Relaxed crystal structures

Cs2Rb2ZnP2 (R-3m), relaxed in HSEsol:
{"group": "R-3m", "cell": {"a": 5.892, "c": 27.595}, "sites": [["Cs", "6c", 0, 0, 0.2075], ["Rb", "6c", 0, 0, 0.3797], ["Zn", "3a", 0, 0, 0], ["P", "6c", 0, 0, 0.0796]]}

ZnSiP2 (I-42d), relaxed in HSEsol:
{"group": "I-42d", "cell": {"a": 5.357, "c": 10.408}, "sites": [["Zn", "4a", 0, 0, 0], ["Si", "4b", 0, 0, 0.5], ["P", "8d", 0.2678, 0.25, 0.125]]}

Na2MgZnP2 (P-4m2), relaxed in HSEsol:
{"group": "P-4m2", "cell": {"a": 4.126, "c": 6.87}, "sites": [["Na", "2g", 0, 0.5, 0.6369], ["Zn", "1a", 0, 0, 0], ["Mg", "1b", 0.5, 0.5, 0], ["P", "2g", 0, 0.5, 0.2124]]}

K2MgZnP2 (P-4m2), relaxed in HSEsol:
{"group": "P-4m2", "cell": {"a": 4.269, "c": 7.579}, "sites": [["K", "2g", 0, 0.5, 0.6473], ["Zn", "1a", 0, 0, 0], ["Mg", "1b", 0.5, 0.5, 0], ["P", "2g", 0, 0.5, 0.1855]]}

MgZnGe2P4 (I-4), relaxed in HSEsol:
{"group": "I-4", "cell": {"a": 5.558, "c": 10.674}, "sites": [["Zn", "2a", 0, 0, 0], ["Mg", "2c", 0, 0.5, 0.25], ["Ge", "2b", 0, 0, 0.5], ["Ge", "2d", 0, 0.5, 0.75], ["P", "8g", 0.2684, 0.2411, 0.1211]]}

NaZnP (P63/mmc), relaxed in HSEsol:
{"group": "P6_3/mmc", "cell": {"a": 4.002, "c": 8.522}, "sites": [["Na", "2a", 0, 0, 0], ["Zn", "2d", "1/3", "2/3", 0.75], ["P", "2c", "1/3", "2/3", 0.25]]}

ZnSiP2 (Pna21), relaxed in HSEsol:
{"group": "Pna2_1", "cell": {"a": 6.425, "b": 7.542, "c": 6.175}, "sites": [["Zn", "4a", 0.0883, 0.6236, 0], ["Si", "4a", 0.075, 0.1262, -0.0024], ["P", "4a", 0.0704, 0.1182, 0.363], ["P", "4a", 0.0943, 0.6321, 0.3817]]}

ZnSiP2 (P-4m2), relaxed in HSEsol:
{"group": "P-4m2", "cell": {"a": 3.7, "c": 5.444}, "sites": [["Zn", "1a", 0, 0, 0], ["Si", "1c", 0.5, 0.5, 0.5], ["P", "2g", 0, 0.5, 0.259]]}
